Relaxed structures: Al0.125Ga0.875N/In0.125Al0.375Ga0.5N on GaN(0001)

Each layer is strained to the substrate's lattice, and an alloy is one quasirandom cell.

A superlattice of the two layers (Al12Ga34In2N48), relaxed in r2SCAN:
96
Lattice="6.364 0 0 -3.182 5.5114 0 0 0 31.0351" pbc="T T T"
N 1.542 0.931 0.635
N -0.011 3.626 0.625
N 3.177 3.674 0.633
N 4.805 0.934 0.653
Ga 3.171 1.83 1.25
Al -0.006 1.837 1.26
Ga -1.592 4.588 1.264
Ga 1.575 4.585 1.261
N 3.174 1.833 3.199
N -0.005 1.877 3.165
N -1.561 4.57 3.223
N 1.548 4.569 3.22
Ga 1.578 0.919 3.826
Ga 4.773 0.918 3.822
Al -0.006 3.664 3.823
Ga 3.175 3.672 3.832
N -0.005 3.668 5.725
N 1.584 0.917 5.781
N 4.77 0.917 5.778
N 3.177 3.671 5.788
Ga -0.006 1.841 6.41
Ga 3.177 1.832 6.42
Ga -1.588 4.587 6.408
Ga 1.578 4.587 6.409
N -0.004 1.837 8.364
N 3.179 1.832 8.381
N -1.59 4.591 8.37
N 1.583 4.592 8.37
Ga 1.583 0.918 9.015
Ga 4.774 0.917 9.019
Ga -0.003 3.669 9.016
Ga 3.178 3.675 9.005
N 1.551 0.937 10.979
N 4.81 0.936 10.986
N -0.001 3.633 10.973
N 3.18 3.678 10.963
Al 0.001 1.842 11.596
Ga 3.179 1.835 11.591
Ga -1.586 4.593 11.598
Ga 1.584 4.59 11.605
N 3.179 1.836 13.543
N 0.005 1.884 13.5
N -1.549 4.577 13.556
N 1.553 4.572 13.567
Ga 1.581 0.921 14.174
Ga 4.786 0.926 14.158
Al -0.003 3.667 14.171
Ga 3.188 3.68 14.166
N 1.555 0.901 16.143
N 4.818 0.944 16.107
N -0.035 3.651 16.086
N 3.223 3.699 16.112
Al 0.001 1.844 16.728
Ga 3.192 1.842 16.715
Al -1.584 4.59 16.722
Ga 1.593 4.595 16.705
N -0.005 1.837 18.637
N -1.592 4.589 18.633
N 1.605 4.601 18.648
N 3.199 1.846 18.655
Ga 1.609 0.928 19.266
Ga 4.765 0.913 19.316
Ga 0.019 3.685 19.273
Ga 3.174 3.671 19.314
N 1.736 1.001 21.191
N 0.145 3.758 21.195
N 4.658 0.851 21.29
N 3.066 3.608 21.288
Al 3.189 1.841 21.931
Al 1.599 4.597 21.934
In 0.012 1.843 21.973
In -1.58 4.599 21.973
N 3.219 1.859 23.892
N 1.629 4.614 23.894
N -0.025 1.822 24.099
N -1.617 4.577 24.099
Ga 1.617 0.932 24.639
Al 4.758 0.91 24.573
Ga 0.025 3.688 24.639
Al 3.168 3.665 24.575
N 4.788 0.927 26.478
N 3.198 3.682 26.481
N 1.562 0.901 26.587
N -0.03 3.657 26.587
Al -0.014 1.828 27.125
Al -1.604 4.585 27.129
Ga 3.185 1.837 27.156
Ga 1.593 4.595 27.153
N -0.015 1.827 29.024
N -1.603 4.586 29.033
N 3.179 1.832 29.105
N 1.586 4.593 29.1
Ga 1.57 0.91 29.701
Ga 4.778 0.919 29.732
Ga -0.016 3.661 29.696
Ga 3.182 3.676 29.722

A superlattice of the two layers (Al11Ga33In4N48), relaxed in r2SCAN:
96
Lattice="6.364 0 0 -3.182 5.5114 0 0 0 31.0351" pbc="T T T"
N 3.171 1.831 0.554
N 1.541 4.563 0.578
N -0.004 1.876 0.811
N -1.559 4.569 0.811
Ga 1.608 0.928 1.336
Ga 4.743 0.901 1.279
Al 0.014 3.682 1.336
Ga 3.152 3.657 1.281
N 4.758 0.911 3.233
N 0.012 3.682 3.217
N 3.168 3.665 3.238
N 1.601 0.923 3.271
Ga -0.007 1.841 3.854
Ga 3.184 1.837 3.895
Ga -1.589 4.586 3.86
Ga 1.587 4.592 3.885
N -0.004 1.838 5.804
N 3.184 1.836 5.839
N -1.591 4.591 5.815
N 1.589 4.595 5.829
Ga 1.583 0.918 6.451
Ga 4.78 0.92 6.463
Ga -0.003 3.669 6.452
Ga 3.184 3.678 6.454
N 1.553 0.938 8.407
N 4.813 0.939 8.415
N 0.001 3.633 8.401
N 3.184 3.679 8.397
Al 0.003 1.842 9.019
Ga 3.181 1.835 9.009
Ga -1.584 4.594 9.022
Ga 1.586 4.592 9.023
N 3.183 1.838 10.95
N 0.006 1.883 10.913
N -1.55 4.577 10.97
N 1.557 4.575 10.971
Ga 1.585 0.924 11.572
Ga 4.786 0.926 11.56
Al 0.002 3.669 11.567
Ga 3.187 3.679 11.569
N 1.59 0.921 13.521
N 4.784 0.925 13.501
N 0.002 3.672 13.463
N 3.19 3.679 13.507
Ga -0.001 1.845 14.149
Ga 3.193 1.843 14.125
Ga -1.584 4.589 14.143
Ga 1.594 4.596 14.115
N -0.006 1.837 16.106
N 3.2 1.847 16.062
N -1.594 4.588 16.102
N 1.605 4.602 16.055
Ga 1.616 0.933 16.691
Ga 4.757 0.908 16.734
Ga 0.026 3.69 16.697
Ga 3.165 3.666 16.732
N 1.74 1.004 18.603
N 0.149 3.761 18.608
N 4.654 0.849 18.698
N 3.063 3.606 18.696
Al 3.191 1.842 19.338
Al 1.6 4.598 19.341
In 0.011 1.843 19.365
In -1.581 4.599 19.365
N 3.22 1.859 21.281
N 1.629 4.615 21.283
N -0.024 1.823 21.483
N -1.615 4.579 21.483
Al 4.761 0.912 21.948
Al 3.17 3.667 21.949
Ga 1.615 0.933 22.021
Ga 0.024 3.688 22.021
N 4.79 0.929 23.838
N 3.199 3.683 23.839
N 1.56 0.9 23.964
N -0.032 3.656 23.963
Al -0.02 1.825 24.498
Ga 3.19 1.842 24.503
Al -1.612 4.581 24.498
Ga 1.599 4.598 24.5
N -0.028 1.82 26.398
N 3.189 1.841 26.431
N -1.62 4.577 26.398
N 1.599 4.597 26.426
Ga 1.589 0.917 27.017
Ga -0.001 3.673 27.012
Ga 4.753 0.905 27.088
Ga 3.16 3.663 27.088
N 1.716 0.99 28.933
N 0.127 3.747 28.925
N 4.647 0.843 29.049
N 3.053 3.603 29.049
In 0 1.84 29.721
Al 3.171 1.831 29.661
In -1.589 4.591 29.722
Al 1.576 4.584 29.672
